Relaxed surfaces of MgZn2 (P63/mmc)

Miller indices refer to the conventional cell with roughly a = 5.2 Å, c = 8.5 Å. A slab's termination, or an adsorbate's site, needn't be the most stable one. Unless it was free, the lattice is the bulk crystal's, which may come from another functional.

A (10-10) slab with Cl added as an adsorbate (ClMg8Zn16), relaxed in r2SCAN with the first 12 atoms held:
25
Lattice="5.1312 0 0 0 8.426 0 0 0 21.7737" pbc="T T F"
Zn 2.566 6.319 5.807
Mg 0 4.747 5.966
Mg 0 7.892 5.966
Zn 1.23 2.106 6.605
Zn 3.902 2.106 6.605
Zn 2.566 0.015 7.299
Zn 2.566 4.198 7.299
Zn 1.276 6.319 8.169
Zn 3.856 6.319 8.169
Mg 0 0.525 8.896
Zn 2.566 2.106 8.902
Mg 0 3.688 8.896
Mg 2.555 4.739 10.366
Zn 0.001 6.317 10.369
Mg 2.556 7.898 10.365
Zn 1.307 2.104 11.089
Zn 3.813 2.105 11.102
Zn 5.104 4.238 11.971
Zn 5.106 8.398 11.969
Zn 1.313 6.319 12.661
Zn 3.779 6.319 12.672
Mg 2.542 0.458 13.294
Zn 0.065 2.106 13.308
Mg 2.539 3.755 13.292
Cl 3.301 2.103 15.052

A (10-10) slab with Cl added as an adsorbate (ClMg8Zn16), relaxed in r2SCAN with the first 12 atoms held:
25
Lattice="5.1312 0 0 0 8.426 0 0 0 21.7737" pbc="T T F"
Zn 2.566 6.319 5.807
Mg 0 4.747 5.966
Mg 0 7.892 5.966
Zn 1.23 2.106 6.605
Zn 3.902 2.106 6.605
Zn 2.566 0.015 7.299
Zn 2.566 4.198 7.299
Zn 1.276 6.319 8.169
Zn 3.856 6.319 8.169
Mg 0 0.525 8.896
Zn 2.566 2.106 8.902
Mg 0 3.688 8.896
Zn 0 6.309 10.332
Mg 2.566 4.717 10.398
Mg 2.566 7.921 10.48
Zn 1.297 2.092 11.112
Zn 3.834 2.092 11.112
Zn 0 4.198 11.967
Zn 0 8.414 11.957
Zn 1.322 6.281 12.638
Zn 3.809 6.281 12.638
Mg 2.566 3.654 13.314
Zn 0 2.101 13.464
Mg 2.566 0.552 13.552
Cl 2.566 7.198 15.061

A (10-10) slab with OH added as an adsorbate (HMg8OZn16), relaxed in r2SCAN with the first 12 atoms held:
26
Lattice="5.1312 0 0 0 8.426 0 0 0 21.7737" pbc="T T F"
Zn 2.566 6.319 5.807
Mg 0 4.747 5.966
Mg 0 7.892 5.966
Zn 1.23 2.106 6.605
Zn 3.902 2.106 6.605
Zn 2.566 0.015 7.299
Zn 2.566 4.198 7.299
Zn 1.276 6.319 8.169
Zn 3.856 6.319 8.169
Mg 0 0.525 8.896
Zn 2.566 2.106 8.902
Mg 0 3.688 8.896
Mg 2.576 4.737 10.401
Zn 5.13 6.319 10.388
Mg 2.576 7.901 10.4
Zn 1.307 2.106 11.092
Zn 3.836 2.106 11.08
Zn 0.024 4.237 11.974
Zn 0.025 8.401 11.974
Zn 1.349 6.319 12.727
Zn 3.812 6.319 12.705
Mg 2.587 0.533 13.318
Mg 2.586 3.678 13.32
Zn 5.061 2.106 13.374
O 1.829 2.104 14.415
H 1.768 2.105 15.376
